Relaxed structures from a DFT study of these cases:
- a 2-atom Co cluster on TiN(111), with a full layer of NH in the places of the next N
- a single Co adatom on TiN(111), with a full layer of NH in the places of the next N
- a 3-atom Co cluster on TiN(111), with a full layer of NH in the places of the next N
- a 4-atom Co cluster on TiN(111), with a full layer of NH in the places of the next N
- a 5-atom Co cluster on TiN(111), with a full layer of NH in the places of the next N
- a 6-atom Co cluster on TiN(111), with a full layer of NH in the places of the next N

They can include metastable forms and reference structures, such as a clean host or a free molecule. Learned potentials proposed many of the starting structures, and made any amorphous part.

A slab (CoH12N48O12Ti48, net moment 2.1 μB), relaxed in r2SCAN+rVV10 with the first 48 atoms held:
121
Lattice="10.3475 0 0 -5.1737 8.9612 0 0 0 28.9" pbc="T T F"
O 1.725 0 2
O 6.898 0 2
O -0.862 1.494 2
O 4.311 1.494 2
O 1.725 2.987 2
O 6.898 2.987 2
O -0.862 4.481 2
O 4.311 4.481 2
O -3.449 5.974 2
O 1.725 5.974 2
O -0.862 7.468 2
O 4.311 7.468 2
Ti 3.449 0 2.95
Ti 8.623 0 2.95
Ti 0.862 1.494 2.95
Ti 6.036 1.494 2.95
Ti -1.725 2.987 2.95
Ti 3.449 2.987 2.95
Ti 0.862 4.481 2.95
Ti 6.036 4.481 2.95
Ti -1.725 5.974 2.95
Ti 3.449 5.974 2.95
Ti -4.312 7.468 2.95
Ti 0.862 7.468 2.95
N 0 0 4.17
N 5.174 0 4.17
N 2.587 1.494 4.17
N 7.761 1.494 4.17
N 0 2.987 4.17
N 5.174 2.987 4.17
N -2.587 4.481 4.17
N 2.587 4.481 4.17
N 0 5.974 4.17
N 5.174 5.974 4.17
N -2.587 7.468 4.17
N 2.587 7.468 4.17
Ti 1.725 0 5.389
Ti 6.898 0 5.389
Ti -0.862 1.494 5.389
Ti 4.311 1.494 5.389
Ti 1.725 2.987 5.389
Ti 6.898 2.987 5.389
Ti -0.862 4.481 5.389
Ti 4.311 4.481 5.389
Ti -3.449 5.974 5.389
Ti 1.725 5.974 5.389
Ti -0.862 7.468 5.389
Ti 4.311 7.468 5.389
N 8.62 0.002 6.604
N 0.863 1.49 6.604
N 6.033 1.498 6.609
N -1.722 2.989 6.604
N 3.449 2.987 6.614
N 0.868 4.481 6.609
N 6.036 4.481 6.614
N -1.722 5.972 6.604
N 3.449 5.974 6.614
N 0.863 7.471 6.604
N 6.033 7.463 6.609
N -1.727 8.96 6.604
Ti 5.166 0.003 7.82
Ti 2.58 1.483 7.826
Ti 7.762 1.501 7.82
Ti 0.006 2.982 7.82
Ti 5.168 2.997 7.848
Ti -2.574 4.481 7.826
Ti 2.598 4.481 7.848
Ti 0.006 5.979 7.82
Ti 5.168 5.964 7.848
Ti -2.586 7.46 7.82
Ti 2.58 7.479 7.826
Ti 5.166 8.958 7.82
N 6.894 0.008 9.044
N -0.862 1.494 9.042
N -0.853 4.481 9.044
N -0.862 7.468 9.042
N -3.454 8.953 9.044
N 4.3 1.498 9.05
N 1.734 2.979 9.05
N 6.9 2.999 9.05
N 4.311 4.481 9.083
N 1.734 5.982 9.05
N 6.9 5.962 9.05
N 4.3 7.463 9.05
Ti 6.049 1.471 10.235
Ti 0.836 4.481 10.235
Ti -4.298 7.491 10.235
Ti 8.63 0.002 10.271
Ti 0.857 1.5 10.271
Ti 3.429 2.952 10.293
Ti 8.62 2.98 10.271
Ti 6.077 4.481 10.293
Ti -1.727 5.981 10.271
Ti 3.429 6.01 10.293
Ti 0.858 7.462 10.271
Ti -1.717 8.96 10.271
N 0.002 0.001 11.346
N 5.176 -0.001 11.346
N 7.76 1.491 11.346
N -0.002 2.989 11.346
N -0.002 5.973 11.346
N -2.587 7.47 11.346
N 2.577 1.477 11.365
N -2.568 4.481 11.365
N 2.577 7.484 11.364
N 5.204 2.935 11.469
N 2.527 4.481 11.469
N 5.204 6.026 11.469
Co 4.312 4.481 12.108
H 5.495 2.429 12.306
H 1.942 4.48 12.306
H 5.496 6.533 12.306
H 0.01 0.033 12.36
H 2.561 1.449 12.378
H 7.784 1.471 12.36
H -0.032 2.981 12.36
H -2.533 4.482 12.378
H -0.031 5.983 12.36
H -2.564 7.492 12.36
H 2.561 7.515 12.378
H 0.01 8.931 12.36

A slab (CoH12N48O12Ti48, net moment 1.9 μB), relaxed in RPBE with the first 48 atoms held:
121
Lattice="10.3475 0 0 -5.1737 8.9612 0 0 0 28.9" pbc="T T F"
O 1.725 0 2
O 6.898 0 2
O -0.862 1.494 2
O 4.311 1.494 2
O 1.725 2.987 2
O 6.898 2.987 2
O -0.862 4.481 2
O 4.311 4.481 2
O -3.449 5.974 2
O 1.725 5.974 2
O -0.862 7.468 2
O 4.311 7.468 2
Ti 3.449 0 2.95
Ti 8.623 0 2.95
Ti 0.862 1.494 2.95
Ti 6.036 1.494 2.95
Ti -1.725 2.987 2.95
Ti 3.449 2.987 2.95
Ti 0.862 4.481 2.95
Ti 6.036 4.481 2.95
Ti -1.725 5.974 2.95
Ti 3.449 5.974 2.95
Ti -4.312 7.468 2.95
Ti 0.862 7.468 2.95
N 0 0 4.17
N 5.174 0 4.17
N 2.587 1.494 4.17
N 7.761 1.494 4.17
N 0 2.987 4.17
N 5.174 2.987 4.17
N -2.587 4.481 4.17
N 2.587 4.481 4.17
N 0 5.974 4.17
N 5.174 5.974 4.17
N -2.587 7.468 4.17
N 2.587 7.468 4.17
Ti 1.725 0 5.389
Ti 6.898 0 5.389
Ti -0.862 1.494 5.389
Ti 4.311 1.494 5.389
Ti 1.725 2.987 5.389
Ti 6.898 2.987 5.389
Ti -0.862 4.481 5.389
Ti 4.311 4.481 5.389
Ti -3.449 5.974 5.389
Ti 1.725 5.974 5.389
Ti -0.862 7.468 5.389
Ti 4.311 7.468 5.389
N 8.62 0.002 6.637
N 0.863 1.49 6.637
N 6.034 1.498 6.64
N -1.722 2.989 6.637
N 3.449 2.987 6.646
N 0.867 4.481 6.64
N 6.036 4.481 6.646
N -1.722 5.972 6.637
N 3.449 5.974 6.646
N 0.863 7.471 6.637
N 6.034 7.464 6.64
N -1.728 8.96 6.637
Ti 5.166 0.004 7.876
Ti 2.58 1.482 7.881
Ti 7.761 1.502 7.876
Ti 0.007 2.983 7.876
Ti 5.169 2.996 7.901
Ti -2.574 4.481 7.881
Ti 2.597 4.481 7.901
Ti 0.007 5.979 7.876
Ti 5.169 5.966 7.901
Ti -2.587 7.459 7.876
Ti 2.58 7.479 7.881
Ti 5.166 8.957 7.876
N 6.893 0.01 9.117
N -0.862 1.494 9.113
N 4.3 1.5 9.125
N 1.736 2.981 9.125
N 6.899 3.001 9.125
N -0.851 4.481 9.117
N 4.312 4.481 9.15
N 1.736 5.981 9.125
N 6.898 5.961 9.125
N -0.862 7.468 9.113
N 4.3 7.461 9.125
N -3.455 8.952 9.117
Ti 6.048 1.473 10.331
Ti 0.838 4.481 10.331
Ti -4.299 7.489 10.331
Ti 8.63 0.003 10.363
Ti 0.856 1.499 10.363
Ti 3.428 2.951 10.392
Ti 8.622 2.98 10.363
Ti 6.078 4.481 10.392
Ti -1.726 5.982 10.363
Ti 3.428 6.011 10.392
Ti 0.856 7.463 10.363
Ti -1.717 8.959 10.363
N 0.002 0.004 11.464
N 2.576 1.475 11.482
N 7.763 1.49 11.464
N -0.004 2.987 11.464
N -2.565 4.481 11.482
N -0.004 5.975 11.464
N -2.585 7.471 11.464
N 2.576 7.487 11.482
N 0.002 8.958 11.464
N 5.207 2.93 11.611
N 2.52 4.481 11.611
N 5.207 6.032 11.611
Co 4.312 4.481 12.197
H 0.004 0.033 12.485
H 2.559 1.446 12.502
H 7.787 1.474 12.485
H 5.5 2.421 12.454
H -0.031 2.975 12.485
H -2.533 4.481 12.502
H 1.934 4.48 12.453
H -0.031 5.987 12.485
H 5.5 6.54 12.453
H -2.561 7.488 12.485
H 2.56 7.515 12.502
H 0.004 8.928 12.485

A slab (Co2H12N48O12Ti48), relaxed in r2SCAN+rVV10 with the first 48 atoms held:
122
Lattice="10.3475 0 0 -5.1737 8.9612 0 0 0 28.9" pbc="T T F"
O 1.725 0 2
O 6.898 0 2
O -0.862 1.494 2
O 4.311 1.494 2
O 1.725 2.987 2
O 6.898 2.987 2
O -0.862 4.481 2
O 4.311 4.481 2
O -3.449 5.974 2
O 1.725 5.974 2
O -0.862 7.468 2
O 4.311 7.468 2
Ti 3.449 0 2.95
Ti 8.623 0 2.95
Ti 0.862 1.494 2.95
Ti 6.036 1.494 2.95
Ti -1.725 2.987 2.95
Ti 3.449 2.987 2.95
Ti 0.862 4.481 2.95
Ti 6.036 4.481 2.95
Ti -1.725 5.974 2.95
Ti 3.449 5.974 2.95
Ti -4.312 7.468 2.95
Ti 0.862 7.468 2.95
N 0 0 4.17
N 5.174 0 4.17
N 2.587 1.494 4.17
N 7.761 1.494 4.17
N 0 2.987 4.17
N 5.174 2.987 4.17
N -2.587 4.481 4.17
N 2.587 4.481 4.17
N 0 5.974 4.17
N 5.174 5.974 4.17
N -2.587 7.468 4.17
N 2.587 7.468 4.17
Ti 1.725 0 5.389
Ti 6.898 0 5.389
Ti -0.862 1.494 5.389
Ti 4.311 1.494 5.389
Ti 1.725 2.987 5.389
Ti 6.898 2.987 5.389
Ti -0.862 4.481 5.389
Ti 4.311 4.481 5.389
Ti -3.449 5.974 5.389
Ti 1.725 5.974 5.389
Ti -0.862 7.468 5.389
Ti 4.311 7.468 5.389
N 0.874 1.49 6.611
N 6.036 1.493 6.618
N -1.722 2.982 6.604
N 3.445 2.991 6.611
N 0.861 4.483 6.605
N 6.03 4.48 6.604
N -1.727 5.97 6.606
N 3.44 5.982 6.611
N -4.309 7.468 6.605
N 0.858 7.471 6.617
N -1.719 8.959 6.617
N 3.454 8.96 6.611
Ti 7.78 1.48 7.833
Ti 0.007 2.984 7.814
Ti 5.152 2.998 7.833
Ti 2.578 4.49 7.826
Ti 7.752 4.466 7.817
Ti -0.011 5.968 7.833
Ti 5.167 5.979 7.814
Ti -2.587 7.455 7.833
Ti -5.161 8.958 7.826
Ti 5.177 0.006 7.872
Ti 2.614 1.492 7.857
Ti 2.572 7.49 7.857
N 1.742 2.991 9.048
N 6.896 2.983 9.033
N -0.865 4.468 9.039
N 6.889 5.966 9.039
N 4.306 7.484 9.048
N 6.9 0.008 9.078
N -0.845 1.483 9.05
N 4.317 1.5 9.078
N 4.293 4.49 9.05
N 1.711 5.984 9.052
N -0.866 7.462 9.065
N -3.434 8.955 9.052
Ti 0.853 1.495 10.24
Ti 6.084 1.576 10.192
Ti -1.696 3.013 10.233
Ti 6.044 4.519 10.233
Ti 3.455 5.967 10.24
Ti 8.64 0.009 10.313
Ti 3.449 3.007 10.313
Ti 0.868 4.47 10.267
Ti -1.732 5.962 10.264
Ti 0.837 7.414 10.281
Ti 6.023 7.468 10.267
Ti -1.758 8.913 10.282
N 0.003 2.979 11.347
N 7.754 4.47 11.344
N 5.165 5.973 11.347
N 0.019 0.004 11.362
N 2.581 4.499 11.362
N -0.013 5.922 11.358
N -2.626 7.431 11.358
N 2.575 1.506 11.47
N 7.785 1.523 11.462
N 5.187 3.023 11.462
N 2.603 7.464 11.47
N -0.193 8.628 11.804
Co 6.777 0.046 12.116
Co 4.411 1.411 12.116
H 2.019 1.515 12.325
H 7.992 2.072 12.297
H 5.56 3.476 12.297
H 2.89 6.987 12.324
H -0.007 3.003 12.362
H -2.554 4.538 12.357
H 2.576 4.487 12.377
H 0.002 5.854 12.371
H 5.191 5.976 12.362
H -2.692 7.41 12.371
H -5.162 8.955 12.377
H -0.582 7.953 12.468

A slab (Co2H12N48O12Ti48, net moment 4.6 μB), relaxed in r2SCAN+rVV10 with the first 48 atoms held:
122
Lattice="10.3475 0 0 -5.1737 8.9612 0 0 0 28.9" pbc="T T F"
O 1.725 0 2
O 6.898 0 2
O -0.862 1.494 2
O 4.311 1.494 2
O 1.725 2.987 2
O 6.898 2.987 2
O -0.862 4.481 2
O 4.311 4.481 2
O -3.449 5.974 2
O 1.725 5.974 2
O -0.862 7.468 2
O 4.311 7.468 2
Ti 3.449 0 2.95
Ti 8.623 0 2.95
Ti 0.862 1.494 2.95
Ti 6.036 1.494 2.95
Ti -1.725 2.987 2.95
Ti 3.449 2.987 2.95
Ti 0.862 4.481 2.95
Ti 6.036 4.481 2.95
Ti -1.725 5.974 2.95
Ti 3.449 5.974 2.95
Ti -4.312 7.468 2.95
Ti 0.862 7.468 2.95
N 0 0 4.17
N 5.174 0 4.17
N 2.587 1.494 4.17
N 7.761 1.494 4.17
N 0 2.987 4.17
N 5.174 2.987 4.17
N -2.587 4.481 4.17
N 2.587 4.481 4.17
N 0 5.974 4.17
N 5.174 5.974 4.17
N -2.587 7.468 4.17
N 2.587 7.468 4.17
Ti 1.725 0 5.389
Ti 6.898 0 5.389
Ti -0.862 1.494 5.389
Ti 4.311 1.494 5.389
Ti 1.725 2.987 5.389
Ti 6.898 2.987 5.389
Ti -0.862 4.481 5.389
Ti 4.311 4.481 5.389
Ti -3.449 5.974 5.389
Ti 1.725 5.974 5.389
Ti -0.862 7.468 5.389
Ti 4.311 7.468 5.389
N 3.447 0.003 6.608
N 8.625 0 6.604
N 0.863 1.494 6.612
N 6.035 1.496 6.605
N -1.721 2.987 6.608
N 3.446 2.987 6.612
N 0.863 4.48 6.612
N 6.035 4.479 6.605
N -1.723 5.975 6.604
N 3.447 5.971 6.608
N 0.861 7.468 6.604
N 6.035 7.468 6.604
Ti 5.179 0.002 7.816
Ti 2.583 1.499 7.841
Ti 7.759 1.488 7.814
Ti 0.008 2.988 7.843
Ti 5.182 2.987 7.824
Ti -2.589 4.486 7.815
Ti 2.582 4.474 7.843
Ti -0.005 5.984 7.823
Ti 5.18 5.973 7.817
Ti -2.591 7.465 7.816
Ti 2.583 7.471 7.817
Ti 5.168 8.951 7.823
N 1.714 0.003 9.046
N 6.898 0 9.044
N -0.855 1.485 9.044
N 4.317 1.501 9.043
N 6.908 2.987 9.044
N -0.855 4.49 9.045
N 4.317 4.473 9.043
N -3.449 5.975 9.044
N 1.714 5.972 9.046
N -0.868 7.478 9.045
N 4.306 7.458 9.046
N 1.724 2.987 9.08
Ti 8.601 2.987 10.24
Ti 3.459 5.993 10.239
Ti -1.715 8.944 10.241
Ti 8.622 0.009 10.277
Ti 0.853 1.479 10.308
Ti 6.028 1.487 10.275
Ti 3.467 2.987 10.298
Ti 0.852 4.497 10.311
Ti 6.026 4.486 10.276
Ti -1.728 5.964 10.275
Ti -4.305 7.472 10.275
Ti 0.87 7.463 10.275
N 5.17 -0.001 11.345
N 7.76 1.497 11.343
N 7.76 4.477 11.343
N 5.17 5.974 11.345
N -2.585 7.468 11.343
N 2.588 7.467 11.343
N 2.603 1.46 11.438
N -0.041 2.987 11.406
N 5.185 2.987 11.359
N 2.602 4.513 11.438
N -0.007 5.983 11.36
N 5.167 8.952 11.36
H 2.889 0.965 12.283
H -0.576 2.988 12.273
Co 1.758 2.985 12.297
H 2.888 5.008 12.282
H 0.007 0.021 12.375
H 7.734 1.497 12.358
H 5.192 2.986 12.374
H 7.734 4.479 12.358
H 0.002 5.961 12.376
H 5.195 6.005 12.359
H -2.573 7.438 12.358
H 2.602 7.5 12.358
H 0.021 8.933 12.359
Co 1.282 2.988 14.478

A slab (Co2H12N48O12Ti48, net moment 4.2 μB), relaxed in r2SCAN+rVV10 with the first 48 atoms held:
122
Lattice="10.3475 0 0 -5.1737 8.9612 0 0 0 28.9" pbc="T T F"
O 1.725 0 2
O 6.898 0 2
O -0.862 1.494 2
O 4.311 1.494 2
O 1.725 2.987 2
O 6.898 2.987 2
O -0.862 4.481 2
O 4.311 4.481 2
O -3.449 5.974 2
O 1.725 5.974 2
O -0.862 7.468 2
O 4.311 7.468 2
Ti 3.449 0 2.95
Ti 8.623 0 2.95
Ti 0.862 1.494 2.95
Ti 6.036 1.494 2.95
Ti -1.725 2.987 2.95
Ti 3.449 2.987 2.95
Ti 0.862 4.481 2.95
Ti 6.036 4.481 2.95
Ti -1.725 5.974 2.95
Ti 3.449 5.974 2.95
Ti -4.312 7.468 2.95
Ti 0.862 7.468 2.95
N 0 0 4.17
N 5.174 0 4.17
N 2.587 1.494 4.17
N 7.761 1.494 4.17
N 0 2.987 4.17
N 5.174 2.987 4.17
N -2.587 4.481 4.17
N 2.587 4.481 4.17
N 0 5.974 4.17
N 5.174 5.974 4.17
N -2.587 7.468 4.17
N 2.587 7.468 4.17
Ti 1.725 0 5.389
Ti 6.898 0 5.389
Ti -0.862 1.494 5.389
Ti 4.311 1.494 5.389
Ti 1.725 2.987 5.389
Ti 6.898 2.987 5.389
Ti -0.862 4.481 5.389
Ti 4.311 4.481 5.389
Ti -3.449 5.974 5.389
Ti 1.725 5.974 5.389
Ti -0.862 7.468 5.389
Ti 4.311 7.468 5.389
N 3.453 0.005 6.609
N 0.862 1.491 6.603
N 6.035 1.493 6.614
N 3.444 2.987 6.617
N 8.616 2.987 6.603
N 0.862 4.483 6.603
N 6.035 4.481 6.614
N -1.724 5.978 6.603
N 3.453 5.969 6.609
N -4.309 7.464 6.609
N 0.864 7.471 6.609
N 3.449 8.958 6.603
Ti 2.574 1.473 7.833
Ti 7.777 1.484 7.819
Ti -0.003 2.987 7.8
Ti 5.169 2.987 7.831
Ti -2.57 4.491 7.819
Ti 2.574 4.501 7.833
Ti -0.005 5.979 7.82
Ti 5.168 5.979 7.835
Ti -2.579 7.471 7.816
Ti 2.595 7.464 7.816
Ti -0.006 8.956 7.835
Ti 5.169 8.957 7.82
N 6.895 0.016 9.045
N -0.851 1.492 9.039
N 1.739 2.987 9.031
N 6.908 2.987 9.029
N -0.851 4.483 9.039
N 6.895 5.958 9.045
N 4.3 1.481 9.061
N 4.3 4.493 9.061
N 1.729 5.997 9.055
N -0.876 7.48 9.057
N 4.298 7.456 9.057
N -3.444 8.939 9.055
Ti 0.837 1.496 10.229
Ti 0.837 4.479 10.229
Ti -4.303 7.482 10.24
Ti 0.871 7.454 10.239
Ti 3.441 0.001 10.341
Ti 6.049 1.518 10.312
Ti -1.722 2.987 10.255
Ti 3.453 2.988 10.281
Ti 6.049 4.457 10.312
Ti -1.719 5.987 10.271
Ti 3.441 5.974 10.341
Ti 3.455 8.949 10.271
N 7.785 1.489 11.344
N 0.007 2.987 11.337
N 5.264 2.987 11.288
N -2.563 4.485 11.344
N 0.003 5.976 11.344
N -5.17 8.959 11.344
N 2.557 1.495 11.435
N 2.557 4.479 11.435
N -2.599 7.457 11.37
N 2.575 7.479 11.37
N 5.165 0.014 11.482
N 5.165 5.96 11.483
H 1.994 1.572 12.28
Co 4.359 1.676 12.3
H -0.074 2.988 12.35
Co 4.359 4.298 12.3
H 1.995 4.402 12.28
H 5.466 6.483 12.303
H 0.293 8.453 12.303
H -0.016 0.035 12.358
H 7.788 1.505 12.359
H -2.56 4.47 12.359
H -0.015 5.942 12.358
H -2.583 7.446 12.385
H 2.591 7.49 12.385
H 3.995 2.987 13.393

A slab (Co2H12N48O12Ti48), relaxed in RPBE with the first 48 atoms held:
122
Lattice="10.3475 0 0 -5.1737 8.9612 0 0 0 28.9" pbc="T T F"
O 1.725 0 2
O 6.898 0 2
O -0.862 1.494 2
O 4.311 1.494 2
O 1.725 2.987 2
O 6.898 2.987 2
O -0.862 4.481 2
O 4.311 4.481 2
O -3.449 5.974 2
O 1.725 5.974 2
O -0.862 7.468 2
O 4.311 7.468 2
Ti 3.449 0 2.95
Ti 8.623 0 2.95
Ti 0.862 1.494 2.95
Ti 6.036 1.494 2.95
Ti -1.725 2.987 2.95
Ti 3.449 2.987 2.95
Ti 0.862 4.481 2.95
Ti 6.036 4.481 2.95
Ti -1.725 5.974 2.95
Ti 3.449 5.974 2.95
Ti -4.312 7.468 2.95
Ti 0.862 7.468 2.95
N 0 0 4.17
N 5.174 0 4.17
N 2.587 1.494 4.17
N 7.761 1.494 4.17
N 0 2.987 4.17
N 5.174 2.987 4.17
N -2.587 4.481 4.17
N 2.587 4.481 4.17
N 0 5.974 4.17
N 5.174 5.974 4.17
N -2.587 7.468 4.17
N 2.587 7.468 4.17
Ti 1.725 0 5.389
Ti 6.898 0 5.389
Ti -0.862 1.494 5.389
Ti 4.311 1.494 5.389
Ti 1.725 2.987 5.389
Ti 6.898 2.987 5.389
Ti -0.862 4.481 5.389
Ti 4.311 4.481 5.389
Ti -3.449 5.974 5.389
Ti 1.725 5.974 5.389
Ti -0.862 7.468 5.389
Ti 4.311 7.468 5.389
N 0.872 1.488 6.647
N 6.035 1.492 6.646
N -1.72 2.987 6.629
N 3.446 2.987 6.642
N 0.864 4.485 6.639
N 6.033 4.485 6.63
N -1.723 5.978 6.638
N 3.439 5.98 6.647
N -4.309 7.471 6.639
N 0.857 7.471 6.65
N -1.719 8.958 6.65
N 3.451 8.958 6.642
Ti 5.174 0.001 7.926
Ti 2.609 1.492 7.913
Ti 7.79 1.496 7.859
Ti 0.002 2.991 7.865
Ti 5.161 3.014 7.859
Ti 2.581 4.474 7.881
Ti 7.757 4.475 7.856
Ti 0.001 5.974 7.891
Ti 5.176 5.978 7.865
Ti -2.588 7.469 7.891
Ti 2.574 7.487 7.913
Ti 5.17 8.953 7.882
N 6.902 0.013 9.111
N -0.838 1.476 9.125
N 4.321 1.503 9.111
N 1.744 2.983 9.124
N 6.905 2.999 9.085
N -0.867 4.457 9.107
N 4.284 4.493 9.125
N 1.694 5.995 9.142
N 6.88 5.958 9.107
N 4.298 7.483 9.124
N -3.416 8.945 9.142
N -0.867 7.46 9.162
Ti 0.885 1.483 10.335
Ti 6.08 1.57 10.262
Ti -1.704 2.981 10.334
Ti 6.02 4.495 10.335
Ti -1.756 5.92 10.332
Ti 3.429 5.988 10.335
Ti 8.614 0.018 10.442
Ti 3.469 2.988 10.441
Ti 0.876 4.446 10.361
Ti 5.999 7.462 10.36
Ti 0.78 7.408 10.478
Ti -1.736 8.86 10.478
N 0.016 2.964 11.46
N 2.58 4.488 11.476
N 7.75 4.462 11.455
N -0.029 5.864 11.471
N 5.146 5.976 11.46
N -2.667 7.388 11.471
N -5.164 8.959 11.476
N 2.619 1.491 11.61
N 7.81 1.526 11.592
N 5.177 3.046 11.592
N 2.568 7.495 11.61
Co 6.624 0.103 12.062
Co 4.537 1.307 12.061
N -0.289 8.46 12.141
H 0.008 0.01 12.496
H 2.113 1.533 12.498
H 8.049 2.02 12.457
H -0.007 2.986 12.481
H 5.484 3.5 12.457
H -2.582 4.488 12.476
H 2.592 4.492 12.496
H -0.074 5.807 12.488
H 5.176 5.968 12.481
H 2.858 7.076 12.498
H -2.696 7.32 12.488
H -0.643 7.847 12.886

A slab (Co2H12N48O12Ti48, net moment 4.5 μB), relaxed in RPBE with the first 48 atoms held:
122
Lattice="10.3475 0 0 -5.1737 8.9612 0 0 0 28.9" pbc="T T F"
O 1.725 0 2
O 6.898 0 2
O -0.862 1.494 2
O 4.311 1.494 2
O 1.725 2.987 2
O 6.898 2.987 2
O -0.862 4.481 2
O 4.311 4.481 2
O -3.449 5.974 2
O 1.725 5.974 2
O -0.862 7.468 2
O 4.311 7.468 2
Ti 3.449 0 2.95
Ti 8.623 0 2.95
Ti 0.862 1.494 2.95
Ti 6.036 1.494 2.95
Ti -1.725 2.987 2.95
Ti 3.449 2.987 2.95
Ti 0.862 4.481 2.95
Ti 6.036 4.481 2.95
Ti -1.725 5.974 2.95
Ti 3.449 5.974 2.95
Ti -4.312 7.468 2.95
Ti 0.862 7.468 2.95
N 0 0 4.17
N 5.174 0 4.17
N 2.587 1.494 4.17
N 7.761 1.494 4.17
N 0 2.987 4.17
N 5.174 2.987 4.17
N -2.587 4.481 4.17
N 2.587 4.481 4.17
N 0 5.974 4.17
N 5.174 5.974 4.17
N -2.587 7.468 4.17
N 2.587 7.468 4.17
Ti 1.725 0 5.389
Ti 6.898 0 5.389
Ti -0.862 1.494 5.389
Ti 4.311 1.494 5.389
Ti 1.725 2.987 5.389
Ti 6.898 2.987 5.389
Ti -0.862 4.481 5.389
Ti 4.311 4.481 5.389
Ti -3.449 5.974 5.389
Ti 1.725 5.974 5.389
Ti -0.862 7.468 5.389
Ti 4.311 7.468 5.389
N 3.447 0.004 6.641
N 0.864 1.496 6.645
N 6.036 1.496 6.638
N -1.72 2.987 6.64
N 3.446 2.987 6.645
N 0.864 4.478 6.645
N 6.036 4.479 6.638
N -1.722 5.976 6.638
N 3.447 5.97 6.641
N -4.313 7.469 6.638
N 0.861 7.466 6.638
N 3.451 8.96 6.638
Ti 5.179 0 7.871
Ti 2.583 1.502 7.904
Ti 7.76 1.49 7.871
Ti 0.009 2.987 7.902
Ti 5.18 2.987 7.879
Ti -2.588 4.485 7.871
Ti 2.583 4.473 7.903
Ti -0.003 5.98 7.882
Ti 5.179 5.974 7.871
Ti -2.589 7.464 7.872
Ti 2.584 7.471 7.872
Ti 5.171 8.955 7.882
N 1.715 0.001 9.119
N 6.899 0 9.117
N -0.857 1.486 9.118
N 4.315 1.503 9.119
N 6.91 2.987 9.117
N -0.857 4.489 9.118
N 4.315 4.472 9.118
N -3.449 5.975 9.117
N 1.715 5.973 9.119
N -0.868 7.478 9.12
N 4.306 7.457 9.12
N 1.724 2.987 9.159
Ti 8.608 2.987 10.335
Ti 3.457 5.988 10.336
Ti -1.717 8.948 10.337
Ti 8.622 0.008 10.368
Ti 0.852 1.475 10.404
Ti 6.029 1.487 10.365
Ti 3.47 2.987 10.408
Ti 0.852 4.5 10.402
Ti 6.029 4.487 10.364
Ti -1.726 5.966 10.368
Ti -4.304 7.471 10.37
Ti 0.87 7.464 10.37
N 5.173 0 11.462
N 7.759 1.495 11.461
N 5.19 2.987 11.476
N 7.759 4.479 11.461
N -0.008 5.988 11.48
N 5.173 5.974 11.462
N -2.586 7.469 11.463
N 2.588 7.467 11.463
N 5.166 8.948 11.481
N 2.604 1.469 11.558
N -0.033 2.988 11.555
N 2.605 4.506 11.556
H 2.88 0.999 12.428
H -0.595 2.993 12.413
H 2.877 4.972 12.429
H 0.003 0.009 12.502
H 7.724 1.489 12.481
Co 1.715 2.988 12.492
H 5.195 2.989 12.496
H 7.723 4.486 12.481
H 0.006 5.959 12.501
H 5.192 6 12.482
H -2.57 7.437 12.483
H 2.604 7.497 12.483
H 0.019 8.935 12.482
Co 1.655 3.037 14.638
